Relaxed point defects in SnTl2F6 (P-3m1)

Each is one defect in a periodic cell, named by the atoms that it adds and removes. Nearby atoms may have rearranged, and its site needn't be the most stable one. Unless it was free, the lattice is the bulk crystal's, which may come from another functional.

One F vacancy (F35Sn6Tl12, charge +1), loosely relaxed in r2SCAN:
53
Lattice="0 0 -9.5988 0 -10.4638 0 -9.0619 -5.2319 0" pbc="T T T"
F -7.509 -11.272 -8.536
F -4.64 -11.277 -8.48
F -1.452 -11.28 -8.505
F -6.055 -8.796 -8.506
F -0.03 -8.786 -8.531
F -7.657 -6.038 -8.48
F -4.374 -6.038 -8.487
F -3.014 -3.644 -8.502
Tl -6.195 -13.86 -8.058
Tl -3.048 -8.832 -8.064
Tl -8.967 -8.637 -8.064
Tl -6.022 -6.961 -6.299
Tl -3.019 -1.767 -6.311
Tl -9.031 -12.232 -6.075
F -3.014 -6.847 -5.978
F -1.615 -4.409 -5.967
F -7.653 -14.858 -5.906
F -6.064 -12.097 -5.912
F -1.457 -9.657 -5.889
F -7.46 -9.591 -5.89
F -4.597 -9.613 -5.897
F -0.014 -1.67 -5.899
F -4.487 -4.377 -5.814
Sn -6.033 -10.443 -4.806
Sn -3.006 -5.237 -4.812
Sn -0.013 -0.013 -4.805
F -1.535 -6.089 -3.775
F -7.493 -11.283 -3.75
F -4.612 -11.308 -3.723
F -6.006 -8.807 -3.686
F -0.011 -8.797 -3.743
F -7.62 -6.056 -3.723
F -4.356 -6.123 -3.661
F -1.42 -0.858 -3.689
F -2.921 -3.635 -3.646
Tl -6.045 -13.94 -3.423
Tl -3.037 -8.683 -3.316
Tl -0.037 -3.49 -3.323
Tl -8.938 -12.279 -1.561
Tl -3.05 -12.047 -1.561
Tl -6.201 -7.027 -1.561
F -4.537 -4.359 -1.276
F -7.658 -14.862 -1.116
F -6.061 -12.093 -1.12
F -4.575 -9.663 -1.092
F -1.46 -9.689 -1.132
F -7.436 -9.578 -1.133
F -9.027 -6.898 -1.09
F -2.806 -6.911 -0.869
F -1.447 -4.598 -0.845
Sn -3.188 -5.137 -0.145
Sn -0.018 -10.46 -0.009
Sn -6.048 -10.449 -0.012

One F vacancy (F35Sn6Tl12, charge -1), loosely relaxed in r2SCAN:
53
Lattice="0 0 -9.5988 0 -10.4638 0 -9.0619 -5.2319 0" pbc="T T T"
Sn -2.739 -5.381 -9.327
F -7.568 -11.234 -8.506
F -1.507 -11.17 -8.536
F -6.165 -8.81 -8.532
F -0.086 -8.748 -8.508
F -4.687 -6.108 -8.5
F -3.105 -3.338 -8.5
F -4.677 -11.228 -8.449
F -7.731 -6.036 -8.444
Tl -5.815 -3.614 -8.341
Tl -3.081 -8.783 -8.079
Tl -9.005 -8.654 -8.047
Tl -8.915 -12.307 -6.318
Tl -5.995 -6.888 -6.332
Tl -3.054 -1.815 -6.335
F -3.048 -6.843 -6.034
F -1.633 -4.377 -6.01
F -7.668 -14.839 -5.938
F -6.096 -12.095 -5.947
F -7.494 -9.616 -5.894
F -4.637 -9.62 -5.911
F -1.446 -9.609 -5.889
F -4.453 -4.404 -5.92
F -0.038 -1.631 -5.914
Sn -2.992 -5.248 -4.857
Sn -6.06 -10.464 -4.815
Sn -0.009 -10.447 -4.808
F -4.422 -6.086 -3.777
F -1.529 -6.102 -3.835
F -3.008 -3.606 -3.755
F -9.016 -14.006 -3.732
F -7.488 -11.338 -3.742
F -4.65 -11.337 -3.731
F -1.403 -11.261 -3.665
F -6.042 -8.857 -3.661
F -7.619 -6.019 -3.728
Tl -3.096 -8.819 -3.164
Tl -8.997 -8.604 -3.153
Tl -5.954 -3.524 -3.236
Tl -0.148 -6.897 -1.663
Tl -5.741 -6.848 -1.305
Tl -2.972 -2.055 -1.308
F -7.513 -9.723 -1.164
F -1.373 -9.544 -1.164
F -3.073 -7 -1.177
F -1.521 -4.294 -1.191
F -6.044 -12.166 -1.055
F -4.659 -9.63 -1.07
F -7.586 -4.386 -1.051
F -0.045 -1.608 -1.071
F -4.255 -4.521 -0.948
Sn -6.099 -10.483 -0.008
Sn -0.016 -10.4 -0.005

One Tl vacancy (F36Sn6Tl11, charge -1), relaxed in r2SCAN:
53
Lattice="0 0 -9.5988 0 -10.4638 0 -9.0619 -5.2319 0" pbc="T T T"
F -9.055 -14.097 -8.527
F -7.426 -11.263 -8.534
F -4.588 -11.295 -8.535
F -6.014 -8.796 -8.531
F -7.621 -6.086 -8.536
F -4.478 -6.053 -8.539
F -1.637 -6.032 -8.529
F -3.038 -3.561 -8.533
F -1.44 -0.845 -8.533
Tl -9.061 -9.01 -7.956
Tl -6.3 -13.802 -7.948
Tl -2.753 -8.573 -7.95
Tl -3.032 -12.206 -6.403
Tl -6.028 -6.978 -6.404
F -5.973 -12.11 -5.866
F -1.456 -9.713 -5.867
F -7.427 -9.566 -5.865
F -4.586 -9.629 -5.887
F -3.099 -6.872 -5.87
F -7.59 -4.498 -5.87
F -4.469 -4.386 -5.885
F -1.633 -4.332 -5.867
F -0.001 -1.686 -5.883
Sn -6.024 -10.452 -4.787
Sn -9.057 -5.261 -4.785
Sn -3.035 -5.217 -4.786
F -4.578 -11.251 -3.676
F -5.975 -8.8 -3.676
F -7.647 -6.116 -3.671
F -4.485 -6.011 -3.676
F -3.069 -3.567 -3.674
F -1.411 -0.879 -3.673
F -9.051 -14.107 -3.649
F -7.424 -11.255 -3.645
F -1.637 -6.031 -3.65
Tl -6.053 -13.946 -3.336
Tl -3.006 -8.706 -3.336
Tl -0.001 -3.51 -3.332
Tl -9.056 -12.221 -1.577
Tl -6.039 -6.979 -1.499
Tl -3.019 -1.746 -1.51
F -6.027 -12.092 -1.14
F -1.415 -9.658 -1.136
F -7.435 -9.621 -1.136
F -4.569 -9.622 -1.141
F -3.036 -6.86 -1.138
F -7.638 -4.434 -1.135
F -4.482 -4.382 -1.145
F -1.617 -4.398 -1.135
F -0.002 -1.69 -1.143
Sn -5.997 -10.44 -0.038
Sn -9.06 -5.28 -0.036
Sn -3.061 -5.207 -0.037

One Sn vacancy (F36Sn5Tl12, charge -4), relaxed in r2SCAN:
53
Lattice="0 0 -9.5988 0 -10.4638 0 -9.0619 -5.2319 0" pbc="T T T"
F -7.462 -11.277 -8.49
F -4.629 -11.285 -8.492
F -6.036 -8.828 -8.491
F -4.433 -6.052 -8.491
F -1.6 -6.047 -8.492
F -3.024 -3.597 -8.489
Tl -6.573 -14.256 -8.385
F -1.717 -11.452 -8.404
Tl -2.49 -9.024 -8.384
F -0.001 -8.478 -8.408
F -7.346 -6.221 -8.405
Tl -0.001 -2.875 -8.383
Tl -3.116 -12.258 -6.458
Tl -5.945 -7.027 -6.46
Tl -0.001 -6.878 -6.451
F -7.633 -14.869 -5.887
F -6.052 -12.099 -5.916
F -4.621 -9.654 -5.913
F -7.455 -9.636 -5.913
F -1.429 -9.633 -5.884
F -3.01 -6.866 -5.915
F -4.44 -4.42 -5.915
F -1.605 -4.405 -5.911
F -0.003 -1.648 -5.891
Sn -6.043 -10.464 -4.8
Sn -3.019 -5.231 -4.799
Sn 0.001 0 -4.8
F -9.058 -14.048 -3.71
F -7.457 -11.291 -3.688
F -4.623 -11.275 -3.685
F -6.052 -8.829 -3.684
F -7.633 -6.062 -3.717
F -1.607 -6.059 -3.686
F -4.442 -6.04 -3.686
F -3.011 -3.596 -3.684
F -1.428 -0.827 -3.714
Tl -3.117 -8.668 -3.139
Tl 0 -3.586 -3.149
Tl -5.947 -3.437 -3.142
F -1.716 -9.474 -1.196
Tl 0 -7.588 -1.217
F -9.061 -7.217 -1.192
Tl -6.573 -6.671 -1.217
F -7.345 -4.243 -1.196
Tl -2.489 -1.439 -1.216
F -6.039 -12.098 -1.11
F -7.461 -9.647 -1.108
F -4.629 -9.643 -1.11
F -3.026 -6.866 -1.11
F -4.434 -4.41 -1.107
F -1.6 -4.417 -1.109
Sn -6.044 -10.463 -0.001
Sn -3.019 -5.232 -0.001

One interstitial F atom (F37Sn6Tl12, charge +1), loosely relaxed in r2SCAN:
55
Lattice="0 0 -9.5988 0 -10.4638 0 -9.0619 -5.2319 0" pbc="T T T"
F -1.513 -5.888 -8.969
F -3.044 -3.485 -8.75
F -4.468 -11.23 -8.632
F -5.961 -8.718 -8.647
F -7.55 -6.101 -8.616
F -8.955 -14.132 -8.543
F -7.296 -11.247 -8.452
F -1.416 -0.855 -8.529
F -4.331 -5.998 -8.447
Tl -6.094 -13.908 -8.19
Tl -9.056 -9.068 -8.054
Tl -2.659 -8.434 -8.029
F -0.581 -6.696 -6.964
Tl -6.029 -7.001 -6.538
Tl -2.992 -1.736 -6.539
F -1.851 -4.291 -6.243
F -4.948 -9.644 -6.125
F -0.142 -1.408 -6.032
F -3.28 -6.928 -5.918
F -4.653 -4.454 -5.923
F -7.758 -14.507 -5.842
F -6.404 -12.179 -5.825
F -7.858 -9.986 -5.681
F -1.323 -9.185 -5.678
Tl -8.72 -12.382 -5.286
Sn -3.067 -5.2 -4.991
Sn -6.118 -10.457 -4.8
Sn -0.007 -10.384 -4.779
F -1.387 -6.054 -4.149
F -2.954 -3.538 -3.923
F -4.626 -11.27 -3.846
F -7.584 -5.991 -3.833
F -1.419 -11.127 -3.653
F -6.194 -8.821 -3.739
F -8.915 -13.878 -3.631
F -7.503 -11.469 -3.617
F -4.248 -5.955 -3.599
Tl -3.101 -8.636 -3.205
Tl -5.811 -3.571 -3.24
Tl -0.118 -3.406 -3.224
Tl -6.117 -7.025 -1.495
F -1.94 -4.341 -1.533
Tl -3.011 -12.109 -1.445
F -4.633 -9.635 -1.294
F -3.231 -6.889 -1.185
F -7.679 -4.479 -1.228
F -0.041 -1.724 -1.156
Tl -8.923 -12.278 -1.136
F -6.013 -12.111 -1.117
F -7.484 -9.717 -1.13
F -1.416 -9.659 -1.117
F -4.772 -4.443 -1.059
Sn -3.145 -5.168 -0.201
Sn -5.957 -10.42 -0.052
Sn -9.046 -5.311 -0.048

One interstitial F atom (F37Sn6Tl12, charge -1), loosely relaxed in r2SCAN:
55
Lattice="0 0 -9.5988 0 -10.4638 0 -9.0619 -5.2319 0" pbc="T T T"
Sn -2.989 -5.249 -9.418
F -7.442 -11.358 -8.647
F -1.443 -11.257 -8.605
F -6.087 -8.851 -8.592
F -7.656 -6.138 -8.59
F -4.593 -6.112 -8.606
F -8.991 -14.084 -8.52
F -4.608 -11.305 -8.535
F -3.081 -3.644 -8.271
Tl -2.995 -8.843 -8.16
Tl -6.098 -13.908 -8.065
F -1.849 -6.261 -8.145
Tl -8.905 -8.655 -8.038
Tl -3.016 -1.802 -6.354
Tl -5.817 -6.885 -6.284
Tl -0.135 -6.913 -6.217
F -7.611 -14.854 -5.96
F -7.447 -9.694 -5.998
F -4.58 -9.631 -6.015
F -1.403 -9.587 -5.968
F -9.057 -6.86 -5.999
F -4.44 -4.683 -5.951
F -5.947 -12.123 -5.923
F -1.568 -4.355 -5.691
F -3.199 -6.857 -5.649
Sn -5.993 -10.433 -4.882
Sn -9.048 -5.23 -4.885
Sn -3.004 -5.127 -4.55
F -3.68 -3.185 -4.18
F -1.52 -6.468 -3.912
F -7.427 -11.26 -3.782
F -5.992 -8.744 -3.834
F -7.626 -6.039 -3.768
F -1.434 -0.844 -3.825
F -9.06 -14.077 -3.743
F -4.578 -11.13 -3.699
F -4.471 -5.904 -3.451
Tl -2.998 -8.698 -3.368
Tl -8.839 -8.631 -3.379
Tl -6.161 -13.924 -3.349
F -2.115 -4.385 -2.862
Tl -2.985 -1.989 -1.813
Tl -0.103 -6.849 -1.662
Tl -5.957 -6.949 -1.441
F -7.384 -9.68 -1.255
F -5.91 -12.125 -1.226
F -1.355 -9.533 -1.168
F -0.013 -1.617 -1.225
F -4.546 -9.588 -1.105
F -7.547 -4.447 -1.123
F -2.898 -6.824 -1.032
F -4.277 -4.326 -1.012
F -1.283 -4.521 -0.498
Sn -5.995 -10.5 -0.097
Sn -9.046 -5.226 -0.082

One interstitial Tl atom (F36Sn6Tl13, charge +3), loosely relaxed in r2SCAN:
55
Lattice="0 0 -9.5988 0 -10.4638 0 -9.0619 -5.2319 0" pbc="T T T"
Sn -0.016 -10.327 -9.417
F -7.619 -11.164 -8.739
F -4.727 -11.236 -8.678
F -6.104 -8.729 -8.598
F -4.444 -6.022 -8.575
F -1.529 -5.978 -8.591
F -9.006 -13.803 -8.532
F -3.005 -3.51 -8.515
F -1.467 -11.052 -8.309
F -7.701 -5.937 -8.301
Tl -5.978 -13.899 -8.16
Tl -9.047 -8.778 -8.166
Tl -3.155 -8.7 -8.215
Tl -5.968 -6.957 -6.426
Tl -2.963 -1.786 -6.407
Tl -0.121 -7.429 -6.297
F -7.476 -9.996 -6.19
F -4.554 -9.699 -6.076
F -1.494 -4.601 -6.056
F -5.846 -12.309 -5.991
F -4.404 -4.475 -6.002
F -2.993 -6.986 -5.904
F -1.386 -9.902 -5.746
F -7.546 -4.729 -5.684
F -9.031 -7.213 -5.599
Sn -5.879 -10.632 -4.989
Sn -3.048 -5.313 -4.868
Tl -8.881 -9.56 -4.588
Sn -9.035 -5.443 -4.622
F -7.486 -11.387 -4
F -6.359 -8.958 -4.044
F -1.428 -6.025 -3.876
F -2.751 -3.646 -3.855
F -4.531 -11.272 -3.727
F -4.41 -6.067 -3.674
F -9.022 -14.218 -3.603
F -1.357 -1.05 -3.414
Tl -2.939 -8.741 -3.253
F -7.793 -6.369 -3.344
Tl -6.119 -3.537 -3.274
Tl -0.212 -2.939 -2.431
Tl -3.359 -12.09 -1.382
Tl -0.035 -7.05 -1.359
Tl -5.816 -6.825 -1.414
F -6.144 -11.921 -1.343
F -4.707 -9.507 -1.237
F -7.572 -9.374 -1.227
F -2.947 -6.73 -1.209
F -4.373 -4.283 -1.141
F -1.522 -4.232 -1.078
F -1.414 -9.638 -1.032
F -7.647 -4.513 -1.043
F -0.123 -1.702 -0.736
Sn -6.145 -10.338 -0.147
Sn -2.996 -5.155 -0.011

One interstitial Sn atom (F36Sn7Tl12, charge +2), loosely relaxed in r2SCAN:
55
Lattice="0 0 -9.5988 0 -10.4638 0 -9.0619 -5.2319 0" pbc="T T T"
Sn -9.055 -15.645 -9.586
Sn -6.079 -10.441 -9.58
Sn -3.004 -5.218 -9.555
F -8.963 -13.951 -8.553
F -5.968 -8.726 -8.591
F -3.07 -3.489 -8.59
Tl -0.007 -3.4 -8.597
F -4.687 -11.297 -8.459
F -1.425 -11.21 -8.481
F -7.553 -11.131 -8.455
F -7.668 -6.082 -8.505
F -4.41 -6.047 -8.436
F -1.536 -5.92 -8.424
Tl -3.166 -8.7 -8.194
Tl -5.981 -13.867 -8.012
Tl -3.003 -12.131 -6.446
Tl -0.22 -7.56 -6.367
Tl -6.014 -6.895 -6.432
F -6.848 -9.496 -6.142
F -2.168 -4.249 -6.085
F -1.34 -9.872 -5.946
F -7.697 -4.628 -5.933
F -5.901 -12.122 -5.835
F -3.071 -6.88 -5.82
F -4.176 -9.761 -5.694
F -9.049 -7.198 -5.734
Sn -9.02 -9.765 -5.582
F -4.842 -4.545 -5.634
Sn -5.748 -10.478 -4.762
Sn -9.044 -5.427 -4.726
Sn -3.255 -5.254 -4.716
F -7.59 -10.978 -4.062
F -1.422 -5.75 -4.005
F -0.006 -8.918 -3.761
F -5.862 -8.867 -3.646
F -7.622 -6.204 -3.603
F -3.168 -3.644 -3.589
F -1.407 -0.959 -3.595
F -4.667 -11.467 -3.466
F -4.325 -6.278 -3.441
Tl -6.097 -13.934 -3.242
Tl -2.984 -8.748 -3.197
Tl -0.033 -3.301 -2.853
Tl -0.011 -7.057 -1.47
Tl -3.147 -12.197 -1.406
Tl -5.953 -6.904 -1.429
F -6.195 -12.088 -1.077
F -4.594 -9.721 -1.089
F -7.512 -9.562 -1.086
F -1.41 -9.572 -1.07
F -7.635 -4.459 -1.142
F -4.446 -4.494 -1.109
F -1.545 -4.387 -1.069
F -2.899 -6.904 -0.997
F -0.072 -1.672 -1.034

Sn in place of one Tl atom (F36Sn7Tl11, charge +1), loosely relaxed in r2SCAN:
54
Lattice="0 0 -9.5988 0 -10.4638 0 -9.0619 -5.2319 0" pbc="T T T"
Sn -6.182 -10.531 -9.584
Sn -0.068 -10.392 -9.559
Sn -3.012 -5.296 -9.577
F -7.635 -11.343 -8.481
F -4.744 -11.332 -8.471
F -6.156 -8.879 -8.474
F -1.553 -6.217 -8.453
F -4.423 -6.106 -8.454
F -2.946 -3.667 -8.463
F -1.492 -11.178 -8.434
F -0.115 -8.67 -8.44
F -7.703 -5.944 -8.441
Tl -3.335 -8.882 -8.29
Tl -9.059 -8.57 -8.079
Tl -5.947 -3.549 -8.056
Sn -0.374 -7.131 -6.749
Tl -3.055 -12.2 -6.219
Tl -6.06 -7.005 -6.192
F -1.14 -9.243 -5.989
F -2.585 -6.889 -6.027
F -4.274 -4.453 -5.984
F -0.02 -1.513 -5.956
F -5.966 -12.129 -5.878
F -7.436 -9.58 -5.871
F -4.563 -9.64 -5.855
F -1.407 -4.494 -5.932
F -7.478 -4.395 -5.849
Sn -8.99 -15.607 -4.804
Sn -6.032 -10.471 -4.796
Sn -2.883 -5.246 -4.834
F -1.519 -11.072 -3.857
F -4.329 -6.203 -3.89
F -2.924 -3.589 -3.75
F -7.44 -11.288 -3.677
F -4.593 -11.283 -3.674
F -6.007 -8.816 -3.677
F -7.663 -6.117 -3.696
F -1.511 -6.069 -3.685
F -8.903 -14.02 -3.643
Tl -6.049 -13.882 -3.275
Tl -8.983 -8.766 -3.307
Tl -3.089 -8.755 -3.225
Tl -0.036 -6.987 -1.61
Tl -6.112 -6.954 -1.503
Tl -3.005 -1.821 -1.536
F -6.144 -12.172 -1.086
F -7.571 -9.655 -1.09
F -3.046 -6.954 -1.054
F -4.425 -4.454 -1.084
F -1.561 -4.51 -1.058
F -0.079 -1.584 -1.052
F -7.704 -14.788 -1.038
F -4.715 -9.674 -1.033
F -1.506 -9.578 -1.045
